Relaxed surfaces of InHf3N2 (P63/mmc)

Miller indices refer to the conventional cell with roughly a = 3.2 Å, c = 20.2 Å. A slab's termination, or an adsorbate's site, needn't be the most stable one. Unless it was free, the lattice is the bulk crystal's, which may come from another functional.

A (0001) slab (6 Hf, 2 In and 4 N atoms), relaxed in RPBE with the first 6 atoms held:
12
Lattice="3.2376 0 0 -1.6188 2.8039 0 0 0 33.0273" pbc="T T F"
In 0 0 6.187
Hf 1.619 0.935 8.728
N 0 1.869 10.079
Hf 0 0 11.382
N 1.619 0.935 12.686
Hf 0 1.869 14.013
In 0 0 16.516
Hf 0 1.869 19.013
N 1.619 0.935 20.331
Hf 0 0 21.643
N 0 1.869 22.924
Hf 1.619 0.935 24.275

A (0001) slab with H added as an adsorbate (1 H, 24 Hf, 8 In and 16 N atoms), relaxed in RPBE with the first 24 atoms held:
49
Lattice="6.4752 0 0 -3.2376 5.6077 0 0 0 33.0273" pbc="T T F"
In 0 0 6.187
In 3.238 0 6.187
In -1.619 2.804 6.187
In 1.619 2.804 6.187
Hf 1.619 0.935 8.728
Hf 4.856 0.935 8.728
Hf 0 3.738 8.728
Hf 3.238 3.738 8.728
N 0 1.869 10.079
N 3.238 1.869 10.079
N -1.619 4.673 10.079
N 1.619 4.673 10.079
Hf 0 0 11.382
Hf 3.238 0 11.382
Hf -1.619 2.804 11.382
Hf 1.619 2.804 11.382
N 1.619 0.935 12.686
N 4.856 0.935 12.686
N 0 3.738 12.686
N 3.238 3.738 12.686
Hf 0 1.869 14.013
Hf 3.238 1.869 14.013
Hf -1.619 4.673 14.013
Hf 1.619 4.673 14.013
In 0 0 16.513
In 3.238 0 16.513
In -1.619 2.804 16.513
In 1.619 2.804 16.513
Hf 0 1.869 19.007
Hf 3.238 1.869 19.004
Hf -1.619 4.673 19.007
Hf 1.619 4.673 19.007
N 1.621 0.936 20.31
N 4.854 0.936 20.31
N 0 3.738 20.307
N 3.238 3.736 20.31
Hf 0 0 21.609
Hf 3.238 0.006 21.625
Hf 1.624 2.801 21.625
Hf 4.851 2.801 21.625
N 0 1.853 22.917
N 3.238 1.869 22.897
N -1.633 4.681 22.917
N 1.633 4.681 22.917
Hf 1.64 0.947 24.243
Hf 4.835 0.947 24.243
Hf 0 3.738 24.238
Hf 3.238 3.714 24.243
H 0 0 25.165

A (0001) slab with H added as an adsorbate (1 H, 24 Hf, 8 In and 16 N atoms), relaxed in RPBE with the first 24 atoms held:
49
Lattice="6.4752 0 0 -3.2376 5.6077 0 0 0 33.0273" pbc="T T F"
In 0 0 6.187
In 3.238 0 6.187
In -1.619 2.804 6.187
In 1.619 2.804 6.187
Hf 1.619 0.935 8.728
Hf 4.856 0.935 8.728
Hf 0 3.738 8.728
Hf 3.238 3.738 8.728
N 0 1.869 10.079
N 3.238 1.869 10.079
N -1.619 4.673 10.079
N 1.619 4.673 10.079
Hf 0 0 11.382
Hf 3.238 0 11.382
Hf -1.619 2.804 11.382
Hf 1.619 2.804 11.382
N 1.619 0.935 12.686
N 4.856 0.935 12.686
N 0 3.738 12.686
N 3.238 3.738 12.686
Hf 0 1.869 14.013
Hf 3.238 1.869 14.013
Hf -1.619 4.673 14.013
Hf 1.619 4.673 14.013
In 3.238 0 16.511
In 1.62 2.804 16.514
In 4.855 2.804 16.514
In 3.238 5.607 16.514
Hf 0 1.869 19.008
Hf 3.238 1.867 19.008
Hf -1.617 4.674 19.008
Hf 1.617 4.674 19.008
N 1.617 0.936 20.312
N 4.858 0.936 20.312
N 0 3.737 20.312
N 3.238 3.738 20.299
Hf 3.238 0 21.625
Hf 1.621 2.805 21.616
Hf 4.854 2.805 21.616
Hf 3.238 5.605 21.616
N 0 1.869 22.888
N 3.238 1.853 22.916
N -1.604 4.681 22.916
N 1.604 4.681 22.916
Hf 3.238 3.738 24.203
Hf 1.594 0.949 24.27
Hf 4.881 0.949 24.27
Hf 0 3.71 24.27
H 0 1.869 25.385
